Relaxed point defects in CaSr4O5 (C2/m)

Each is one defect in a periodic cell, named by the atoms that it adds and removes. Nearby atoms may have rearranged, and its site needn't be the most stable one. Unless it was free, the lattice is the bulk crystal's, which may come from another functional.

Ca in place of one O atom (Ca6O24Sr20, charge -3, atomic moments summing to 0.4 μB), relaxed in r2SCAN:
50
Lattice="1.6229 -5.3946 7.6806 -4.3485 3.5964 7.6807 -5.9714 -8.991 0.0001" pbc="T T T"
Ca -0.022 0.01 0.058
O -1.509 -1.835 0.632
Sr -3.232 -3.527 1.532
O -4.782 -8.985 2.174
O -4.838 -5.361 2.217
Sr -6.425 -7.114 3.01
Sr -0.455 -1.874 2.967
O -2.175 -3.728 3.804
Ca -2.17 0.002 3.837
Sr -3.882 -8.988 4.614
Sr -3.814 -5.392 4.618
Sr -3.887 -1.874 4.667
O -5.271 -10.834 5.532
O -5.329 -7.149 5.529
O -5.473 -3.629 5.456
Sr -1.104 -7.17 6.147
Sr -7.081 -5.461 6.141
Sr -1.1 -3.492 6.106
Sr -7.01 -8.998 6.291
O -2.798 -8.964 6.942
O -2.843 -5.366 6.9
O -8.801 -7.155 7.046
O -2.845 -1.865 7.048
Ca -4.322 -0.01 7.615
Ca -4.323 -10.791 7.681
Ca -4.345 -7.192 7.679
Ca -4.365 -3.595 7.675
O 0.127 -3.529 8.308
O -5.893 -5.42 8.409
O -5.912 -1.786 8.386
O -5.849 -9.02 8.453
Sr -1.68 -5.387 9.062
Sr -7.583 -7.211 9.214
Sr -7.569 -3.601 9.185
Sr -1.617 -1.903 9.249
O -3.363 -7.237 9.827
O -3.418 -3.551 9.825
O -3.219 -0.046 9.923
Sr -4.878 -8.997 10.736
Sr -4.81 -5.396 10.737
Sr -4.9 -1.803 10.692
O -6.516 -7.179 11.531
O -6.52 -3.61 11.509
O -6.518 -10.66 11.551
Sr -8.138 -8.986 12.343
Sr -2.263 -3.522 12.392
O -3.847 -1.752 13.109
O -3.912 -5.401 13.18
Sr -5.468 -7.191 13.855
O -7.127 -9.004 14.652
